Relaxed structures from a DFT study of a free-standing (010) film of 6 cation layers cut from polar orthorhombic (Pca21) ZrO2; polar axis c, at +3% biaxial strain, bare

They can include metastable forms, forms that only their symmetry keeps from distorting, and reference structures, such as a clean host or a free molecule. Many lattices were held, and may come from another functional. Learned potentials proposed many of the starting structures, and made any amorphous part.

A bulk crystal (ZrO2), relaxed in r2SCAN+rVV10 with the lattice of the film's plane held:
{"group": "Pca2_1", "cell": {"a": 5.431, "b": 4.963, "c": 5.237}, "sites": [["O", "4a", 0.1356, 0.0618, 0.6028], ["O", "4a", 0.2188, 0.5327, 0.9952], ["Zr", "4a", 0.0344, 0.2666, 0.251]]}

A film (24 O and 12 Zr atoms), relaxed in r2SCAN+rVV10:
36
Lattice="5.2372 0 0 0 5.4313 0 0 0 28" pbc="T T F"
O 4.795 0.941 6.99
O 2.176 1.713 6.991
Zr 1.178 0.361 8.01
Zr 3.797 2.292 8.01
O 5.119 3.915 8.781
O 2.5 4.171 8.782
O 2.569 1.309 9.424
O 5.188 1.345 9.424
Zr 1.23 2.945 10.203
Zr 3.849 5.142 10.203
O 3.188 3.393 11.163
O 0.569 4.693 11.163
O 3.236 0.652 11.924
O 0.617 2.001 11.924
Zr 1.28 0.187 12.867
Zr 3.898 2.466 12.866
O 5.173 3.93 13.792
O 2.554 4.155 13.792
O 5.173 1.215 14.208
O 2.554 1.439 14.208
Zr 1.279 2.903 15.133
Zr 3.898 5.182 15.134
O 3.235 3.368 16.076
O 0.616 4.717 16.076
O 3.187 0.677 16.837
O 0.568 1.977 16.837
Zr 1.229 0.229 17.797
Zr 3.848 2.426 17.797
O 2.568 4.025 18.576
O 5.186 4.061 18.576
O 5.117 1.199 19.218
O 2.499 1.455 19.218
Zr 1.177 3.077 19.99
Zr 3.795 5.008 19.99
O 4.793 3.657 21.01
O 2.175 4.428 21.009

A film (24 O and 12 Zr atoms), relaxed in r2SCAN+rVV10:
36
Lattice="5.2372 0 0 0 5.4313 0 0 0 28.1" pbc="T T F"
O 4.789 0.964 7.01
O 2.17 1.734 7.011
Zr 1.171 0.384 8.031
Zr 3.79 2.314 8.031
O 5.113 3.936 8.804
O 2.494 4.193 8.804
O 2.563 1.331 9.445
O 5.182 1.366 9.445
Zr 1.225 2.966 10.226
Zr 3.843 5.163 10.226
O 3.179 3.416 11.189
O 0.56 4.712 11.189
O 3.227 0.675 11.945
O 0.609 2.021 11.945
Zr 1.277 0.207 12.89
Zr 3.896 2.488 12.89
O 5.17 3.945 13.824
O 2.551 4.182 13.824
O 5.169 1.228 14.23
O 2.551 1.467 14.23
Zr 1.274 2.922 15.164
Zr 3.893 5.204 15.164
O 3.212 3.395 16.12
O 0.593 4.732 16.12
O 3.164 0.696 16.854
O 0.546 1.999 16.854
Zr 1.221 0.251 17.828
Zr 3.839 2.445 17.828
O 5.07 4.049 18.616
O 2.451 4.076 18.616
O 5.177 1.299 19.259
O 2.558 1.395 19.258
Zr 1.246 3.086 20.032
Zr 3.865 5.037 20.033
O 2.744 3.79 21.09
O 0.125 4.334 21.09

A film (24 O and 12 Zr atoms), relaxed in r2SCAN+rVV10:
36
Lattice="5.2372 0 0 0 5.4313 0 0 0 28.1" pbc="T T F"
O 2.119 0.947 6.979
O 4.737 1.712 6.978
Zr 0.497 0.367 7.996
Zr 3.116 2.293 7.995
O 1.851 3.957 8.737
O 4.47 4.134 8.737
O 4.305 1.283 9.419
O 1.687 1.377 9.419
Zr 0.436 2.971 10.162
Zr 3.054 5.12 10.162
O 3.825 3.5 11.161
O 1.206 4.591 11.161
O 3.114 0.773 11.935
O 0.496 1.888 11.936
Zr 1.293 0.219 12.938
Zr 3.911 2.442 12.938
O 5.175 4.039 13.777
O 2.557 4.053 13.777
O 2.557 1.337 14.323
O 5.175 1.323 14.323
Zr 1.293 2.934 15.162
Zr 3.911 5.157 15.162
O 3.114 3.488 16.165
O 0.495 4.604 16.164
O 3.825 0.784 16.939
O 1.206 1.875 16.939
Zr 0.436 0.255 17.938
Zr 3.054 2.404 17.938
O 4.305 3.999 18.681
O 1.686 4.092 18.681
O 1.851 1.241 19.363
O 4.47 1.419 19.363
Zr 0.497 3.082 20.105
Zr 3.115 5.008 20.105
O 2.119 3.662 21.121
O 4.737 4.428 21.122
